Relaxed point defects in BeTe (F-43m)

Each is one defect in a periodic cell, named by the atoms that it adds and removes. Nearby atoms may have rearranged, and its site needn't be the most stable one. Unless it was free, the lattice is the bulk crystal's, which may come from another functional.

One interstitial H atom (Be27HTe27, charge +1), loosely relaxed in r2SCAN:
55
Lattice="-8.4875 0 8.4875 0 8.4875 8.4875 -8.4875 8.4875 0" pbc="T T T"
Be -2.834 0.013 2.833
Be -2.824 5.626 2.839
Be -0.022 2.902 2.92
Be -5.613 8.346 2.877
Te -4.243 4.23 4.244
Te -9.894 9.902 4.25
Te -7.084 7.041 4.262
Be -2.871 8.422 5.618
Be -5.653 0.014 5.652
Be -5.649 5.625 5.663
Be -0.014 5.649 5.663
Be -11.311 5.655 5.664
Be -8.484 8.478 5.67
Be -11.314 11.308 5.661
Be -5.665 11.312 5.683
Te -7.076 4.234 7.081
Te -9.898 7.069 7.078
Te -4.253 7.063 7.072
Te -12.726 9.902 7.081
Te -7.071 9.898 7.076
Te -9.9 12.727 7.075
Be -0.225 8.243 8.262
Be -5.573 2.899 8.464
Be -2.825 5.647 8.473
Be -8.481 5.655 8.494
Be -11.305 8.479 8.49
Be -5.66 8.478 8.488
Be -8.486 11.302 8.488
Be -2.844 11.306 8.505
Be -5.658 14.113 8.502
H -8.109 1.139 8.885
Te -9.893 4.234 9.899
Te -12.714 7.044 9.892
Te -7.071 7.075 9.903
Te -9.9 9.899 9.902
Te -4.245 9.898 9.901
Te -7.072 12.719 9.903
Te -12.699 12.765 9.92
Te -9.914 15.545 9.919
Te -15.376 10.063 10.091
Be -5.65 5.68 11.324
Be -8.486 8.479 11.314
Be -11.294 11.311 11.309
Be -5.656 11.301 11.318
Be -8.474 14.111 11.316
Te -9.903 7.064 12.723
Te -12.751 9.917 12.713
Te -7.074 9.898 12.729
Te -9.9 12.729 12.736
Te -12.722 15.573 12.74
Te -15.541 12.768 12.766
Be -8.471 11.305 14.13
Te -9.958 9.905 15.504
Te -15.542 15.547 15.55
Te -12.726 12.73 15.563

One interstitial H atom (Be27HTe27, charge -1), loosely relaxed in r2SCAN:
55
Lattice="-8.4875 0 8.4875 0 8.4875 8.4875 -8.4875 8.4875 0" pbc="T T T"
Be -5.684 5.688 0.021
Be -2.816 0.089 2.825
Be -5.67 2.855 2.849
Be -8.497 5.687 2.834
Be -2.84 5.679 2.844
Be -5.667 8.502 2.849
Te -4.259 4.277 4.262
Te -7.093 7.102 4.259
Te -9.894 9.953 4.266
Be -5.694 0.088 5.701
Be -8.503 2.88 5.677
Be -2.842 2.854 5.676
Be -5.675 5.682 5.68
Be -0.017 5.684 5.687
Be -8.545 8.463 5.722
Be -2.846 8.502 5.67
Be -5.737 11.253 5.742
Te -9.955 7.054 7.05
Te -7.095 4.299 7.098
Te -4.256 7.101 7.096
Te -7.116 9.862 7.123
Te -12.741 9.952 7.11
Te -9.908 12.757 7.095
Be -8.502 0.049 8.505
Be -11.328 2.88 8.503
Be -5.673 2.878 8.504
Be -2.828 5.684 8.499
Be -8.497 5.797 8.508
Be -11.285 8.462 8.459
Be -8.499 11.305 8.507
Be -5.71 8.462 8.554
Te -9.907 4.301 9.909
Te -12.744 7.1 9.912
Te -15.569 9.949 9.925
Te -9.882 9.858 9.889
Te -4.26 9.953 9.9
Te -12.667 12.711 9.89
Te -7.091 12.761 9.914
Te -9.914 15.613 9.916
Te -7.034 7.049 9.97
Be -8.504 2.878 11.332
Be -8.449 8.461 11.294
Be -11.263 11.251 11.265
Be -13.617 13.727 11.875
Te -9.909 7.1 12.747
Te -12.745 9.921 12.746
Te -7.106 9.953 12.747
Te -9.894 12.713 12.669
H -12.757 12.95 12.73
Te -15.602 12.709 12.823
Te -12.737 15.779 12.756
Be -11.9 13.702 13.592
Te -9.924 9.949 15.569
Te -12.821 12.716 15.601
Te -15.579 15.613 15.579

One interstitial H atom (Be27HTe27, atomic moments summing to 0.6 μB), loosely relaxed in r2SCAN:
55
Lattice="-8.4875 0 8.4875 0 8.4875 8.4875 -8.4875 8.4875 0" pbc="T T T"
Te -4.252 4.25 4.237
Te -7.075 7.091 4.225
Te -9.904 9.906 4.226
Be -2.84 2.815 5.646
Be -0.015 5.647 5.648
Be -5.673 5.659 5.648
Be -8.492 8.489 5.648
Be -11.315 5.661 5.66
Be -2.823 8.483 5.665
Be -5.657 11.318 5.669
Te -7.076 4.246 7.073
Te -9.902 7.084 7.074
Te -4.251 7.074 7.062
Te -12.748 9.906 7.07
Te -7.079 9.905 7.069
Te -9.914 12.726 7.06
Be -0.222 8.233 8.269
Be -5.602 2.893 8.481
Be -2.841 5.644 8.473
Be -8.489 5.657 8.486
Be -11.327 8.489 8.484
Be -5.66 8.483 8.48
Be -8.496 11.314 8.48
Be -2.833 11.308 8.489
Be -5.673 14.145 8.485
H -16.368 8.95 9.108
Te -9.902 4.245 9.898
Te -12.749 7.089 9.9
Te -7.078 7.083 9.897
Te -9.906 9.904 9.897
Te -4.249 9.906 9.898
Te -7.08 12.735 9.896
Te -12.699 12.772 9.905
Te -9.96 15.515 9.896
Te -15.303 10.191 10.159
Be -11.327 5.657 11.302
Be -5.662 5.665 11.315
Be -8.495 8.483 11.316
Be -2.837 8.482 11.303
Be -11.307 11.318 11.318
Be -5.663 11.315 11.311
Be -8.491 14.146 11.302
Be -8.494 2.894 11.372
Be -14.088 8.499 11.373
Te -9.914 7.074 12.723
Te -7.076 9.906 12.725
Te -9.897 12.741 12.732
Te -12.734 15.568 12.73
Te -12.687 9.911 12.776
Te -15.559 12.772 12.766
Be -5.673 8.483 14.138
Be -8.485 11.307 14.143
Te -9.922 9.913 15.541
Te -15.567 15.519 15.506
Te -12.731 12.742 15.565
